Relaxed structures from a DFT study of the gas-phase ligand exchange BBr3 + BH3 → BHBr2 + BH2Br

They can include metastable forms and fragments. Learned potentials proposed many of the starting structures.

A free molecule (1 B, 1 Br and 2 H atoms, singlet), relaxed in ωB97X-D3(BJ):
4
pbc="F F F"
B 0.035 -0.187 0.036
H 0.129 -0.529 1.173
H 0.146 -0.925 -0.893
Br -0.31 1.641 -0.316

An intermediate (2 B, 3 Br and 3 H atoms, singlet), relaxed in ωB97X-D3(BJ):
8
pbc="F F F"
Br -1.423 0.908 -1.846
B 0.115 0.513 -0.739
Br 0.639 -1.489 -0.811
Br 1.658 1.678 -0.837
B -0.139 -0.635 0.906
H -1.244 -1.034 1.092
H 0.708 -0.549 1.736
H -0.313 0.609 0.5
